Relaxed structures from a DFT study of interstitial H in amorphous In2O3

They can include metastable forms and reference structures, such as a clean host or a free molecule. Learned potentials proposed many of the starting structures, and made any amorphous part.

A periodic cell (HIn72O108, charge +1), relaxed in HSE06:
181
Lattice="13.4364 0 0 0 13.4364 0 0 0 13.4364" pbc="T T T"
O 12.615 12.008 0.069
O 1.892 3.762 0.198
O 11.147 4.044 0.226
O 12.369 1.664 0.386
In 7.345 9.67 0.353
O 2.81 11.457 0.39
O 8.501 2.189 0.481
O 6.42 7.652 0.486
O 11.078 6.976 0.643
In 2.287 9.222 0.567
O 0.235 9.461 0.636
In 6.959 3.577 0.701
H 4.463 6.117 0.807
O 1.86 7.12 0.847
In 13.287 3.817 1.001
O 8.103 5.371 1.072
O 9.351 13.018 1.068
O 10.748 10.447 1.323
O 5.587 10.651 1.253
In 13.182 7.202 1.391
In 3.651 3.756 1.618
In 2.745 13.098 1.617
O 6.692 0.44 1.672
In 10.383 5.298 1.679
O 4.562 5.86 1.747
In 10.101 8.521 1.771
In 12.765 10.786 2.011
O 5.662 3.292 2.211
O 8.091 10.358 2.19
In 6.737 6.586 2.29
In 12.423 0.907 2.399
In 8.707 1.193 2.377
O 3.313 1.728 2.371
O 1.008 0.158 2.536
O 12.599 5.409 2.491
O 3.08 8.851 2.489
In 6.656 12.03 2.603
O 12.009 8.548 2.715
O 0.018 2.771 2.816
O 2.133 4.658 2.838
In 2.804 6.62 2.923
O 8.688 7.54 2.944
In 9.843 11.657 2.864
O 10.607 1.831 2.975
In 4.838 9.697 3.025
O 11.829 12.427 3.029
O 4.394 12.729 3.011
In 5.348 1.441 3.216
O 9.748 4.708 3.441
O 0.944 7.586 3.468
O 5.943 8.066 3.648
In 1.697 1.798 3.744
O 0.579 10.967 3.73
O 8.412 12.895 3.666
O 7.623 2.143 3.943
In 0.276 4.56 4.102
In 7.811 9.22 4.111
O 6.912 5.597 4.15
In 1.755 9.38 4.175
O 9.752 10.025 4.221
O 6.248 10.781 4.219
In 12.463 7.646 4.525
In 10.346 3.123 4.619
In 8.952 6.183 4.749
O 3.692 6.207 4.835
O 3.616 10.207 4.809
O 4.775 2.756 4.92
O 5.955 0.24 5.024
O 0.299 0.904 5.066
In 6.799 3.71 5.097
In 4.601 12.061 5.079
In 13.196 12.375 5.101
O 1.681 3.309 5.284
In 7.984 0.553 5.407
O 10.822 6.758 5.42
In 5.679 6.801 5.492
O 12.145 3.741 5.569
O 0.026 6.08 5.579
O 7.892 7.865 5.75
O 12.694 9.3 5.833
O 11.227 12.267 5.764
In 3.548 4.299 5.934
O 8.822 4.274 5.855
In 10.88 10.258 5.878
O 9.74 1.611 6.011
O 1.898 8.707 6.17
O 3.496 13.378 6.322
In 0.01 2.353 6.527
O 5.621 4.895 6.508
In 5.042 1.348 6.612
In 3.866 9.411 6.828
O 6.931 2.366 6.939
In 1.396 6.787 6.923
O 8.386 12.689 6.947
In 11.65 5.626 7.03
O 5.112 11.14 7.019
O 4.989 7.779 7.218
O 0.26 11.921 7.169
In 10.453 0 7.294
In 8.992 2.959 7.522
In 0.637 9.919 7.459
O 2.675 5.36 7.613
O 9.857 9.992 7.579
O 4.103 2.815 7.749
In 8.81 8.25 7.691
O 12.216 1.183 7.775
In 6.93 11.651 7.987
O 10.448 6.949 8.201
In 3.567 12.359 8.157
O 0.961 2.918 8.271
O 10.684 4.104 8.283
O 13.305 6.074 8.349
O 2.668 10.476 8.257
In 5.933 3.914 8.357
O 7.73 6.642 8.369
O 5.433 13.325 8.62
O 1.862 7.997 8.701
O 7.044 9.568 8.725
O 9.686 1.402 8.865
In 13.248 13.134 8.947
O 1.995 0.087 9.027
O 12.766 9.432 8.977
In 2.71 2.109 9.099
O 7.995 4.012 9.092
In 6.123 7.617 9.098
O 11.061 12.344 9.134
In 9.331 5.659 9.331
In 3.253 6.418 9.333
In 10.935 10.273 9.379
In 11.478 2.534 9.612
In 0.756 4.509 9.561
O 5.06 5.411 9.582
O 7.947 12.018 9.784
In 0.117 7.692 9.918
O 4.308 8.106 10.07
O 5.889 2.736 10.237
O 9.4 9.042 10.158
In 2.834 9.571 10.253
In 9.426 13.359 10.292
O 12.858 1.184 10.459
In 5.7 0.596 10.582
O 2.53 3.591 10.605
O 12.513 4.081 10.631
O 1.59 6.148 10.654
In 7.736 10.175 10.69
O 3.686 11.438 10.726
O 3.653 1.098 10.83
In 7.956 2.981 10.91
O 0.392 12.116 10.915
O 6.823 7.254 11.11
In 2.325 12.902 11.128
O 10.002 2.955 11.207
O 7.756 0.921 11.334
O 12.121 7.275 11.305
O 1.12 9.111 11.281
In 4.996 4.364 11.428
O 9.647 6.064 11.409
O 11.269 10.256 11.652
In 10.411 8.236 11.788
O 10.594 0.137 12.024
In 11.64 5.343 12.001
O 6.189 9.828 12.003
In 5.124 7.838 12.146
In 13.284 10.459 12.135
O 7.023 4.399 12.209
In 12.995 0.292 12.315
In 2.743 2.355 12.326
O 4.052 6.001 12.413
O 5.671 12.932 12.387
O 3.638 9.213 12.515
O 8.4 11.305 12.577
In 1.956 5.749 12.686
In 7.925 6.44 12.653
In 4.639 11.144 12.721
O 1.716 0.601 12.815
In 10.429 2.118 13.047
O 4.532 3.154 13.103
In 10.435 11.721 13.101
O 13.367 5.565 13.233
In 7.587 13.283 13.182
O 8.964 8.376 13.27

A periodic cell (HIn72O108, charge +1), relaxed in r2SCAN:
181
Lattice="13.4364 0 0 0 13.4364 0 0 0 13.4364" pbc="T T T"
O 12.622 12.007 0.094
O 1.943 3.735 0.238
O 11.117 4.036 0.231
O 2.748 11.471 0.207
In 7.353 9.688 0.337
O 12.379 1.68 0.404
O 8.432 2.164 0.441
O 6.422 7.65 0.452
In 2.265 9.192 0.489
In 6.87 3.574 0.631
O 11.074 6.986 0.629
O 0.204 9.42 0.627
H 4.436 6.134 0.784
O 1.866 7.092 0.832
In 13.271 3.784 1.002
O 8.083 5.351 1.063
O 9.338 13.045 1.076
O 5.615 10.671 1.183
O 10.731 10.463 1.326
In 13.174 7.191 1.376
In 2.733 13.006 1.606
O 6.62 0.471 1.712
In 3.656 3.757 1.667
In 10.334 5.307 1.666
O 4.539 5.888 1.733
In 10.083 8.534 1.788
In 12.755 10.764 2.017
O 8.082 10.392 2.192
O 5.681 3.418 2.27
In 6.694 6.594 2.272
In 12.436 0.909 2.429
In 8.699 1.226 2.377
O 3.406 1.638 2.421
O 3.038 8.891 2.445
O 1.022 0.148 2.536
O 12.58 5.399 2.491
In 6.634 12.046 2.626
O 12.001 8.57 2.715
O 0.055 2.762 2.831
O 10.609 1.874 2.945
O 2.152 4.656 2.884
In 2.809 6.646 2.917
O 8.651 7.54 2.934
In 9.83 11.67 2.884
In 4.765 9.825 2.99
O 4.246 12.278 2.968
O 11.828 12.427 3.049
In 5.431 1.562 3.245
O 0.925 7.569 3.449
O 9.724 4.726 3.452
O 5.87 8.112 3.6
O 0.599 10.979 3.709
O 8.404 12.933 3.675
In 1.735 1.761 3.767
O 7.601 2.174 3.944
In 0.283 4.555 4.102
In 7.755 9.234 4.095
O 6.885 5.632 4.152
In 1.744 9.369 4.17
O 9.737 9.993 4.199
O 6.251 10.799 4.259
In 12.451 7.65 4.519
In 10.353 3.141 4.62
In 8.929 6.215 4.751
O 5.89 0.229 4.931
O 3.638 6.239 4.878
O 3.603 10.136 4.868
O 0.248 0.908 5.038
O 4.768 2.781 4.95
In 6.801 3.757 5.119
In 4.541 12.027 5.101
In 13.169 12.362 5.083
O 1.682 3.286 5.312
In 7.941 0.581 5.425
O 10.792 6.809 5.438
In 5.653 6.847 5.476
O 12.148 3.749 5.588
O 0.006 6.077 5.579
O 11.185 12.272 5.737
O 7.837 7.886 5.751
O 12.685 9.329 5.813
O 8.823 4.299 5.872
In 10.848 10.253 5.87
O 9.744 1.613 5.996
In 3.538 4.298 5.965
O 1.851 8.688 6.174
O 3.458 13.368 6.338
In 0.025 2.344 6.539
O 5.613 4.922 6.521
In 5.028 1.322 6.625
O 6.946 2.326 6.899
In 1.405 6.774 6.914
In 3.827 9.375 6.868
O 8.374 12.686 6.931
In 11.651 5.632 7.022
O 5.085 11.119 7.054
O 0.229 11.943 7.165
O 4.931 7.721 7.255
In 10.452 13.433 7.292
In 0.612 9.931 7.448
In 9.012 2.956 7.522
O 9.835 10.029 7.59
O 2.622 5.301 7.667
In 8.816 8.254 7.688
O 12.214 1.192 7.79
O 4.108 2.82 7.759
In 6.937 11.609 7.957
O 10.484 6.979 8.218
In 3.568 12.342 8.209
O 0.986 2.866 8.314
In 5.95 3.91 8.349
O 10.699 4.11 8.292
O 13.309 6.087 8.346
O 7.754 6.594 8.306
O 2.615 10.476 8.256
O 5.441 13.369 8.562
O 1.893 7.995 8.71
O 7.075 9.525 8.678
O 9.684 1.396 8.87
O 12.787 9.437 9.005
In 13.27 13.133 8.963
O 2.004 0.074 9.077
In 2.752 2.085 9.149
O 8.003 4.005 9.079
In 6.146 7.562 9.073
O 11.062 12.344 9.145
In 9.351 5.663 9.329
In 3.284 6.434 9.323
In 10.942 10.261 9.388
In 0.811 4.52 9.519
In 11.507 2.528 9.611
O 5.105 5.44 9.563
O 7.9 12.011 9.78
In 0.131 7.679 9.925
O 4.344 8.12 10.058
O 9.421 8.995 10.148
O 5.89 2.719 10.217
In 2.84 9.564 10.249
In 9.422 13.331 10.292
O 12.891 1.185 10.475
In 5.738 0.569 10.551
O 12.576 4.065 10.619
O 1.609 6.139 10.649
O 3.744 11.45 10.635
O 2.677 3.615 10.661
In 7.753 10.13 10.663
O 3.682 1.06 10.875
In 7.974 2.985 10.903
O 0.402 12.101 10.931
O 6.895 7.305 11.072
O 10.034 2.991 11.207
In 2.348 12.853 11.209
O 7.779 0.92 11.318
O 12.157 7.258 11.336
O 1.144 9.082 11.326
In 4.952 4.332 11.387
O 9.664 6.059 11.412
O 11.262 10.257 11.653
In 10.434 8.216 11.815
O 10.613 0.15 12.027
In 11.644 5.302 11.982
O 6.197 9.825 11.966
O 7.014 4.432 12.149
In 5.153 7.83 12.112
In 13.282 10.449 12.142
In 13.004 0.295 12.335
In 2.816 2.319 12.382
O 4.07 5.99 12.4
O 5.673 12.958 12.392
O 3.659 9.209 12.472
In 7.929 6.436 12.646
O 8.405 11.325 12.554
In 1.968 5.709 12.676
In 4.667 11.14 12.679
O 1.723 0.604 12.868
In 10.412 2.11 13.057
In 10.433 11.73 13.104
O 4.634 3.14 13.159
O 13.375 5.513 13.226
In 7.58 13.312 13.196
O 8.965 8.387 13.279

A periodic cell (HIn72O108, charge +1), relaxed in HSE06:
181
Lattice="13.4364 0 0 0 13.4364 0 0 0 13.4364" pbc="T T T"
O 12.603 12.011 0.066
O 1.888 3.748 0.212
O 11.13 4.048 0.222
In 7.354 9.681 0.346
O 2.787 11.466 0.321
O 12.357 1.671 0.387
O 8.495 2.179 0.496
O 6.432 7.651 0.461
In 2.284 9.218 0.552
O 0.232 9.459 0.631
In 7.008 3.617 0.698
O 11.084 6.983 0.655
H 4.449 6.135 0.793
O 1.858 7.115 0.847
In 13.273 3.8 0.993
O 8.122 5.401 1.072
O 9.317 13.013 1.075
O 5.634 10.662 1.201
O 10.747 10.454 1.334
In 13.184 7.196 1.394
In 3.652 3.738 1.604
O 6.64 0.438 1.719
In 10.38 5.306 1.679
O 4.554 5.885 1.734
In 2.78 12.951 1.734
In 10.103 8.528 1.785
In 12.767 10.776 2.012
O 5.674 3.386 2.178
O 8.098 10.375 2.196
In 6.707 6.625 2.286
In 12.443 0.907 2.396
In 8.725 1.191 2.387
O 1.036 0.171 2.512
O 3.432 1.611 2.451
O 12.611 5.392 2.489
O 3.068 8.882 2.482
In 6.668 12.024 2.634
O 12.02 8.549 2.719
O 0.051 2.76 2.812
O 2.177 4.641 2.851
In 2.822 6.628 2.917
O 8.678 7.55 2.942
In 9.845 11.657 2.884
O 10.621 1.839 2.973
In 4.787 9.828 3.018
O 4.278 12.215 3.022
O 11.839 12.43 3.026
In 5.468 1.584 3.23
O 9.742 4.707 3.44
O 0.955 7.573 3.473
O 5.904 8.123 3.616
In 1.733 1.786 3.741
O 0.599 10.968 3.723
O 8.428 12.921 3.683
O 7.597 2.175 3.923
In 0.296 4.55 4.098
O 6.907 5.629 4.146
In 7.787 9.229 4.107
In 1.764 9.369 4.191
O 9.749 10.011 4.215
O 6.289 10.791 4.269
In 12.475 7.645 4.529
In 10.362 3.13 4.618
In 8.953 6.203 4.735
O 3.699 6.222 4.837
O 5.899 0.245 4.915
O 4.8 2.812 4.932
O 3.618 10.135 4.893
O 0.321 0.889 5.053
In 6.82 3.761 5.132
In 4.6 12.01 5.133
In 13.186 12.366 5.094
O 1.699 3.299 5.281
In 7.938 0.577 5.414
O 10.826 6.755 5.408
In 5.679 6.843 5.479
O 12.157 3.731 5.563
O 0.024 6.067 5.58
O 7.878 7.868 5.747
O 11.21 12.264 5.745
O 12.682 9.309 5.823
In 3.556 4.327 5.934
O 8.828 4.288 5.858
In 10.866 10.254 5.876
O 9.722 1.615 5.991
O 1.854 8.687 6.193
O 3.515 13.364 6.346
In 0.02 2.338 6.515
O 5.635 4.922 6.529
In 5.026 1.357 6.581
O 6.938 2.327 6.896
In 1.382 6.774 6.94
In 3.835 9.378 6.878
O 8.358 12.698 6.931
In 11.646 5.625 7.025
O 5.104 11.118 7.066
O 4.983 7.761 7.234
O 0.236 11.919 7.161
In 10.438 13.434 7.276
In 8.993 2.955 7.515
In 0.616 9.922 7.459
O 2.672 5.353 7.621
O 9.849 9.995 7.579
O 12.205 1.176 7.747
O 4.11 2.814 7.747
In 8.8 8.251 7.692
In 6.933 11.643 7.996
O 10.442 6.946 8.188
In 3.583 12.347 8.198
O 0.959 2.907 8.265
O 10.679 4.102 8.277
O 2.64 10.475 8.269
In 5.92 3.92 8.365
O 13.297 6.068 8.355
O 7.729 6.633 8.364
O 5.45 13.322 8.627
O 1.873 7.983 8.72
O 7.059 9.553 8.717
O 9.676 1.397 8.854
In 13.237 13.132 8.933
O 1.986 0.081 9.02
O 12.758 9.418 8.979
In 2.711 2.098 9.091
O 7.986 4.002 9.075
In 6.123 7.607 9.096
O 11.048 12.343 9.12
In 9.327 5.659 9.325
In 3.251 6.41 9.348
In 10.932 10.274 9.378
In 11.466 2.535 9.598
In 0.755 4.498 9.558
O 5.055 5.407 9.597
O 7.966 12.003 9.78
In 0.121 7.688 9.928
O 4.31 8.106 10.068
O 5.886 2.738 10.238
O 9.409 9.029 10.155
In 2.83 9.566 10.261
In 9.428 13.359 10.293
O 12.816 1.172 10.435
In 5.698 0.599 10.585
O 2.527 3.588 10.593
O 12.509 4.071 10.627
O 1.582 6.136 10.662
In 7.748 10.161 10.683
O 3.687 11.445 10.7
O 3.653 1.088 10.819
In 7.949 2.978 10.899
O 0.372 12.104 10.891
O 6.829 7.25 11.099
In 2.307 12.892 11.126
O 9.992 2.954 11.201
O 7.757 0.918 11.338
O 12.126 7.27 11.313
O 1.118 9.108 11.293
In 4.989 4.355 11.44
O 9.65 6.063 11.402
O 11.264 10.259 11.651
In 10.421 8.239 11.792
O 10.583 0.139 12.034
In 11.639 5.337 11.994
O 6.193 9.822 11.979
In 5.13 7.838 12.136
In 13.28 10.466 12.135
O 7.026 4.403 12.202
In 12.97 0.294 12.296
In 2.719 2.346 12.308
O 4.048 6 12.411
O 5.671 12.938 12.39
O 3.641 9.21 12.504
In 7.933 6.457 12.648
O 8.402 11.306 12.571
O 1.639 0.633 12.727
In 1.953 5.738 12.692
In 4.649 11.142 12.703
In 10.42 2.121 13.043
O 4.505 3.135 13.097
In 10.429 11.719 13.108
O 13.364 5.55 13.232
In 7.572 13.278 13.193
O 8.976 8.386 13.272

A periodic cell (HIn72O108, charge +1), relaxed in r2SCAN:
181
Lattice="13.4364 0 0 0 13.4364 0 0 0 13.4364" pbc="T T T"
O 12.657 12.026 0.108
O 1.973 3.797 0.219
O 11.109 4.059 0.214
O 12.397 1.697 0.385
O 8.442 2.133 0.391
O 6.383 7.625 0.443
In 2.266 9.057 0.41
In 7.346 9.686 0.357
In 6.844 3.512 0.622
O 11.095 7.091 0.61
O 0.242 9.447 0.666
O 1.83 7.039 0.816
In 13.286 3.817 0.961
O 9.363 13.024 1.083
O 8.013 5.295 1.162
O 5.57 10.672 1.202
In 13.169 7.203 1.414
O 10.768 10.458 1.361
In 2.705 13.205 1.426
In 10.375 5.338 1.647
O 6.668 0.489 1.68
In 3.716 3.893 1.696
In 10.069 8.559 1.889
O 4.502 5.854 1.98
In 12.786 10.839 2.016
O 8.069 10.404 2.191
O 3.281 1.797 2.279
O 5.737 3.272 2.322
In 6.517 6.491 2.296
In 12.429 0.939 2.435
In 8.681 1.227 2.359
O 12.564 5.409 2.443
O 2.988 8.934 2.396
O 1.02 0.126 2.506
In 6.633 12.066 2.591
O 0.042 2.774 2.772
O 11.98 8.514 2.795
O 10.596 1.911 2.862
O 2.07 4.642 2.898
O 8.584 7.545 2.941
In 9.838 11.689 2.895
In 2.792 6.598 2.959
In 4.763 9.722 2.967
O 4.329 12.753 2.953
O 11.816 12.461 3.056
In 5.223 1.407 3.187
O 0.925 7.562 3.448
O 9.84 4.864 3.49
In 1.699 1.79 3.717
O 5.809 8.06 3.663
O 0.556 10.99 3.733
O 8.393 12.926 3.669
O 7.918 2.267 4.034
In 0.245 4.537 4.076
In 7.721 9.231 4.067
In 1.706 9.38 4.127
O 6.861 5.627 4.212
O 9.721 9.991 4.186
O 6.181 10.798 4.184
In 10.22 3.124 4.566
In 12.444 7.605 4.593
In 8.915 6.244 4.778
O 3.56 10.236 4.769
O 4.749 2.703 4.931
O 5.984 0.255 4.969
O 0.163 0.926 4.95
In 6.768 3.705 5.068
O 3.386 6.221 5.106
In 4.565 12.083 5.058
In 13.146 12.379 5.096
O 1.652 3.233 5.326
In 8.025 0.59 5.433
O 12.122 3.718 5.447
In 5.511 6.752 5.46
O 0.043 6.042 5.58
O 10.76 6.866 5.652
O 7.886 7.953 5.723
O 11.165 12.246 5.746
O 12.691 9.317 5.82
O 8.813 4.34 5.882
In 10.85 10.232 5.85
O 9.799 1.61 6.052
In 3.469 4.168 6.065
O 1.863 8.709 6.146
O 3.497 13.363 6.356
In 13.362 2.323 6.498
O 5.53 4.859 6.486
In 5.083 1.301 6.641
In 1.581 6.739 6.831
In 3.81 9.448 6.776
O 6.975 2.376 6.939
O 8.412 12.646 6.928
In 11.682 5.497 6.992
O 5.109 11.132 7.02
O 4.931 7.812 7.145
O 0.254 11.93 7.152
In 10.468 13.415 7.323
In 0.605 9.916 7.423
In 9.108 3.043 7.542
In 8.758 8.31 7.613
O 9.989 9.901 7.641
O 12.262 1.07 7.777
O 4.113 2.77 7.775
O 2.562 5.221 7.841
In 6.936 11.65 7.976
O 10.992 3.854 8.071
O 7.636 6.673 8.138
O 2.611 10.478 8.218
In 3.595 12.334 8.234
O 0.964 2.796 8.265
In 5.997 3.882 8.31
O 13.282 6.181 8.258
O 10.318 6.753 8.499
O 5.492 13.35 8.571
O 1.997 7.949 8.745
O 7.13 9.542 8.673
O 9.698 1.404 8.899
In 6.05 7.653 8.954
O 12.847 9.44 9.044
In 13.343 13.085 8.972
O 2.054 0.05 9.13
O 8.081 4.109 9.112
H 10.98 7.075 9.137
In 2.73 2.064 9.166
O 11.084 12.291 9.183
In 0.796 4.552 9.32
O 5.192 5.451 9.476
In 10.988 10.22 9.483
In 11.587 2.475 9.574
In 3.29 6.339 9.557
In 8.706 6.029 9.767
O 7.957 11.986 9.783
In 0.205 7.674 9.925
O 4.392 8.142 10.073
O 5.979 2.709 10.181
In 2.847 9.556 10.191
O 9.481 8.914 10.252
In 9.471 13.319 10.299
O 12.927 1.125 10.461
In 5.779 0.58 10.551
O 2.785 3.627 10.616
O 12.68 3.998 10.558
O 1.482 6.077 10.643
O 3.793 11.421 10.569
In 7.839 10.122 10.679
O 3.73 1.05 10.929
In 8.072 2.972 10.887
O 7.045 7.132 10.969
O 11.976 7.147 11.001
O 0.486 12.089 10.973
O 10.134 3.017 11.209
O 7.826 0.917 11.299
In 5.041 4.318 11.323
In 2.437 12.823 11.337
O 1.203 9.043 11.394
O 9.634 6.049 11.63
O 11.326 10.2 11.729
In 11.64 5.193 11.85
O 6.262 9.731 11.942
O 10.635 0.135 12.046
O 3.959 6.036 11.963
In 10.512 8.175 12.009
O 7.077 4.416 12.141
In 5.199 7.771 12.082
In 13.349 10.469 12.175
In 13.034 0.315 12.339
In 2.868 2.398 12.374
O 5.757 12.909 12.356
O 3.732 9.204 12.499
In 1.943 5.689 12.647
In 4.732 11.109 12.624
O 8.44 11.297 12.56
In 7.913 6.443 12.821
O 1.728 0.721 12.892
In 10.438 2.115 13.073
In 10.465 11.721 13.13
O 4.693 3.234 13.158
O 13.317 5.538 13.154
In 7.641 13.322 13.18
O 8.941 8.39 13.366
O 2.824 11.698 13.421

A periodic cell (HIn72O108, charge +1), relaxed in HSE06:
181
Lattice="13.4364 0 0 0 13.4364 0 0 0 13.4364" pbc="T T T"
O 12.633 12.098 0.067
O 1.973 3.804 0.219
O 11.068 4.061 0.186
O 12.361 1.721 0.376
O 8.458 2.132 0.422
O 6.391 7.628 0.446
In 2.26 9.003 0.446
In 7.35 9.677 0.364
In 6.885 3.522 0.622
O 11.096 7.054 0.597
O 0.321 9.612 0.683
O 1.749 7.034 0.812
In 13.283 3.782 0.947
O 9.379 13.011 1.087
O 7.995 5.316 1.159
O 5.578 10.654 1.218
O 10.86 10.461 1.397
In 13.143 7.123 1.463
In 2.816 13.246 1.493
In 10.379 5.324 1.641
O 6.696 0.441 1.657
In 3.711 3.886 1.665
In 10.106 8.557 1.878
O 4.484 5.861 1.967
In 12.892 11.05 1.962
O 5.701 3.277 2.235
O 8.096 10.389 2.181
O 3.328 1.787 2.333
In 6.496 6.479 2.3
O 1.036 0.096 2.442
In 12.421 0.964 2.408
In 8.687 1.202 2.369
O 12.58 5.312 2.43
O 3.005 8.912 2.416
In 6.643 12.04 2.586
O 0.071 2.736 2.762
O 11.951 8.319 2.814
O 10.575 1.901 2.915
O 2.082 4.636 2.889
O 8.623 7.544 2.938
In 9.866 11.674 2.885
In 2.811 6.573 3.006
In 4.781 9.697 2.981
O 4.389 12.772 2.99
O 11.822 12.522 3.054
In 5.344 1.446 3.23
O 9.832 4.823 3.466
O 0.952 7.54 3.478
In 1.718 1.76 3.706
O 5.837 8.048 3.666
O 8.409 12.896 3.659
O 0.517 10.966 3.774
O 7.644 2.146 3.964
In 0.287 4.512 4.077
In 7.754 9.214 4.053
In 1.702 9.37 4.126
O 6.868 5.618 4.217
O 9.736 10.006 4.195
O 6.197 10.771 4.173
In 10.31 3.143 4.592
In 12.454 7.569 4.638
In 8.932 6.227 4.745
O 3.558 10.235 4.766
O 4.78 2.712 4.948
O 5.978 0.215 5.046
O 0.27 0.884 4.978
In 6.781 3.705 5.105
O 3.452 6.198 5.081
In 4.579 12.07 5.075
In 13.163 12.376 5.138
O 1.69 3.223 5.303
In 8.013 0.544 5.408
O 12.183 3.68 5.437
In 5.531 6.745 5.471
O 0.065 6.011 5.593
O 10.778 6.769 5.649
O 7.94 7.943 5.709
O 8.81 4.286 5.826
O 11.187 12.233 5.755
O 12.67 9.274 5.854
In 10.857 10.23 5.856
O 9.747 1.609 6.003
In 3.485 4.182 6.058
O 1.861 8.695 6.152
O 3.511 13.345 6.377
In 13.415 2.3 6.486
O 5.542 4.865 6.505
In 5.074 1.304 6.646
In 3.809 9.453 6.764
In 1.537 6.742 6.882
O 8.412 12.646 6.931
O 6.955 2.398 6.979
In 11.69 5.487 7.033
O 5.114 11.126 7.031
O 4.963 7.848 7.132
O 0.248 11.898 7.173
In 10.462 13.425 7.299
In 0.604 9.895 7.434
In 9.059 3.026 7.521
In 8.727 8.327 7.616
O 10.005 9.865 7.636
O 12.266 1.055 7.723
O 4.102 2.767 7.77
O 2.583 5.25 7.826
O 10.943 3.837 8.019
In 6.928 11.679 7.991
O 0.953 2.818 8.244
O 7.6 6.722 8.177
O 2.62 10.468 8.209
In 3.592 12.33 8.245
In 5.961 3.886 8.327
O 13.284 6.154 8.285
O 10.285 6.752 8.517
O 5.488 13.336 8.601
O 7.125 9.569 8.697
O 1.969 7.949 8.757
O 9.694 1.399 8.859
In 6.027 7.71 8.975
O 12.832 9.425 9.04
In 13.327 13.092 8.961
O 2.041 0.053 9.112
In 2.706 2.053 9.132
O 8.063 4.121 9.101
H 10.937 7.087 9.151
O 11.071 12.291 9.164
In 0.804 4.525 9.379
In 11.546 2.498 9.538
O 5.154 5.441 9.501
In 10.988 10.233 9.475
In 3.271 6.343 9.562
In 8.67 6.03 9.77
O 7.984 11.999 9.777
In 0.193 7.679 9.945
O 4.361 8.147 10.093
O 5.965 2.738 10.197
In 2.827 9.573 10.183
O 9.478 8.968 10.275
In 9.477 13.343 10.284
O 12.829 1.119 10.417
O 12.606 4.031 10.517
In 5.767 0.607 10.561
O 2.625 3.614 10.554
O 3.757 11.419 10.582
O 1.478 6.096 10.659
In 7.839 10.167 10.695
O 3.728 1.077 10.899
In 8.052 2.976 10.864
O 6.999 7.107 10.995
O 11.974 7.16 11.025
O 0.492 12.117 10.972
O 10.096 2.992 11.179
O 7.821 0.934 11.293
In 5.09 4.375 11.357
O 1.196 9.07 11.381
In 2.441 12.86 11.353
O 9.615 6.072 11.613
O 11.347 10.206 11.743
In 11.624 5.215 11.86
O 10.588 0.134 12.049
O 3.943 6.049 11.987
In 10.506 8.197 11.995
O 6.267 9.735 11.95
In 5.181 7.79 12.104
O 7.101 4.407 12.155
In 13.361 10.506 12.169
In 13.025 0.365 12.301
In 2.835 2.441 12.31
O 5.804 12.888 12.317
O 3.731 9.23 12.566
In 4.747 11.126 12.626
O 8.45 11.288 12.58
In 1.924 5.686 12.655
O 1.65 0.815 12.777
In 7.92 6.467 12.829
In 10.413 2.122 13.037
O 4.65 3.253 13.099
O 13.308 5.481 13.143
In 10.47 11.715 13.142
In 7.663 13.314 13.168
O 8.962 8.401 13.373
O 2.933 11.902 13.388
